Relaxed surfaces of TaHf3N4 (Pm-3m)

Miller indices refer to the conventional cell with roughly a = 4.5 Å. A slab's termination, or an adsorbate's site, needn't be the most stable one. Unless it was free, the lattice is the bulk crystal's, which may come from another functional.

A (100) slab (9 Hf, 12 N and 3 Ta atoms), relaxed in r2SCAN with the first 8 atoms held:
24
Lattice="4.4917 0 0 0 4.4917 0 0 0 26.2293" pbc="T T F"
N 0 0 11.992
Hf 2.246 0 11.992
Hf 0 2.246 11.992
N 2.246 2.246 11.992
Ta 0 0 14.238
N 2.246 0 14.238
N 0 2.246 14.238
Hf 2.246 2.246 14.238
N 0 0 7.347
N 2.246 2.246 7.416
Hf 2.246 0 7.604
Hf 0 2.246 7.604
Ta 0 0 9.662
N 2.246 0 9.75
N 0 2.246 9.75
Hf 2.246 2.246 9.758
N 0 0 16.441
Hf 2.246 0 16.514
Hf 0 2.246 16.514
N 2.246 2.246 16.495
Ta 0 0 18.546
Hf 2.246 2.246 18.663
N 2.246 0 18.855
N 0 2.246 18.855

A (310) slab (24 Hf, 32 N and 8 Ta atoms), relaxed in r2SCAN with the first 24 atoms held:
64
Lattice="4.4917 0 0 0 14.204 0 0 0 25.653" pbc="T T F"
Ta 0 1.42 11.051
N 2.246 1.42 11.051
Hf 0 8.522 11.051
N 2.246 8.522 11.051
N 0 6.392 11.761
Hf 2.246 6.392 11.761
N 0 13.494 11.761
Hf 2.246 13.494 11.761
Hf 0 4.261 12.471
N 2.246 4.261 12.471
Ta 0 11.363 12.471
N 2.246 11.363 12.471
N 0 2.131 13.182
Hf 2.246 2.131 13.182
N 0 9.233 13.182
Hf 2.246 9.233 13.182
Hf 0 0 13.892
N 2.246 0 13.892
Ta 0 7.102 13.892
N 2.246 7.102 13.892
N 0 4.971 14.602
Hf 2.246 4.971 14.602
N 0 12.073 14.602
Hf 2.246 12.073 14.602
N 0 4.895 7.547
N 0 11.868 7.544
Hf 2.246 11.921 7.614
Hf 2.246 4.938 7.652
N 2.246 2.905 8.196
N 2.246 9.956 8.16
Hf 0 2.87 8.382
Ta 0 9.955 8.482
N 0 0.742 8.815
N 0 7.857 8.837
Hf 2.246 7.907 8.949
Hf 2.246 0.822 8.993
Ta 0 5.903 9.463
Hf 0 12.946 9.536
N 2.246 5.679 9.626
N 2.246 12.801 9.561
N 0 3.646 10.345
Hf 2.246 3.562 10.405
N 0 10.736 10.409
Hf 2.246 10.673 10.382
N 2.246 2.804 15.31
Hf 0 9.934 15.323
N 2.246 9.925 15.302
Ta 0 2.822 15.363
N 0 7.731 16.047
N 0 0.645 16.052
Hf 2.246 0.613 16.121
Hf 2.246 7.716 16.125
Hf 0 5.542 16.674
N 2.246 5.635 16.728
Ta 0 12.604 16.664
N 2.246 12.767 16.737
Hf 2.246 3.518 17.333
Hf 2.246 10.683 17.374
N 0 3.583 17.62
N 0 10.796 17.68
Ta 0 8.736 17.85
Hf 0 1.507 17.984
N 2.246 1.511 18.102
N 2.246 8.652 18.064
